Relaxed surfaces of ZnAl2Te4 (I-4)

Miller indices refer to the conventional cell with roughly a = 5.9 Å, c = 11.8 Å. A slab's termination, or an adsorbate's site, needn't be the most stable one. Unless it was free, the lattice is the bulk crystal's, which may come from another functional.

A (102) slab (10 Al, 20 Te and 5 Zn atoms), relaxed in r2SCAN+rVV10 with the first 7 atoms held:
35
Lattice="5.9062 0 0 0 16.5835 0 0 0 22.8586" pbc="T T F"
Te 4.312 6.079 11.275
Al 0 4.024 11.419
Zn 0 8.169 11.419
Te 4.518 10.407 11.418
Te 4.547 14.245 11.399
Al 0 16.461 11.419
Te 4.342 1.947 11.583
Te 4.817 6.147 6.299
Te 4.215 2.007 6.948
Te 4.269 14.501 6.963
Te 4.312 10.239 7.054
Al 5.479 4.026 7.609
Al 5.644 8.098 7.626
Zn 5.533 12.499 7.739
Te 1.313 16.478 9.145
Zn 3.029 1.901 9.239
Al 3.03 14.502 9.188
Te 1.523 4.182 9.297
Te 1.656 7.984 9.323
Al 2.933 10.271 9.325
Te 1.447 12.369 9.537
Te 1.454 12.273 13.348
Te 1.609 0.059 13.524
Te 1.561 3.868 13.504
Zn 2.962 14.405 13.491
Al 2.999 6.091 13.623
Al 2.987 10.089 13.578
Te 1.309 8.119 13.714
Al 5.5 12.238 15.077
Zn 5.503 3.988 15.233
Al 5.628 0.006 15.27
Te 4.254 6.1 15.812
Te 4.354 10.14 15.792
Te 4.315 14.405 15.845
Te 4.744 1.904 16.551

A (102) slab (16 Al, 32 Te and 8 Zn atoms), relaxed in r2SCAN+rVV10 with the first 21 atoms held:
56
Lattice="5.9062 0 0 0 16.5835 0 0 0 29.0768" pbc="T T F"
Te 4.342 1.947 11.583
Te 1.359 12.267 13.348
Te 1.565 0.011 13.491
Te 1.594 3.85 13.472
Al 2.953 6.066 13.492
Al 2.953 10.212 13.492
Zn 2.953 14.358 13.492
Te 1.389 8.136 13.656
Te 4.312 1.872 15.421
Te 4.547 10.038 15.544
Zn 0 3.962 15.564
Te 4.518 6.2 15.564
Al 0 12.254 15.564
Al 0 16.4 15.564
Te 4.342 14.324 15.729
Te 1.359 8.06 17.494
Al 2.953 1.859 17.637
Al 2.953 6.005 17.637
Zn 2.953 10.151 17.637
Te 1.565 12.388 17.636
Te 1.594 16.226 17.617
Te 4.81 6.142 6.266
Te 4.228 2.019 6.919
Te 4.258 14.493 6.899
Te 4.3 10.246 6.999
Al 5.493 4.033 7.579
Al 5.626 8.106 7.578
Zn 5.526 12.507 7.708
Al 3.02 14.513 9.128
Te 1.319 16.511 9.058
Zn 3.069 1.899 9.225
Te 1.538 4.187 9.277
Te 1.635 7.985 9.277
Al 2.91 10.277 9.263
Te 1.435 12.377 9.512
Te 4.326 6.074 11.236
Te 4.485 14.301 11.334
Al 0.038 16.468 11.337
Al 0.021 4.003 11.39
Zn 0.027 8.141 11.421
Te 4.498 10.348 11.351
Te 1.371 3.917 17.836
Te 4.412 14.239 19.558
Te 4.551 2.022 19.748
Te 4.516 5.842 19.72
Zn 0.001 16.368 19.727
Al 0.07 8.065 19.84
Al 0.052 12.052 19.787
Te 4.275 10.088 19.934
Al 2.552 14.198 21.291
Al 2.671 1.974 21.505
Zn 2.556 5.964 21.456
Te 1.401 12.112 22.017
Te 1.294 8.06 22.051
Te 1.364 16.368 22.064
Te 1.791 3.877 22.775
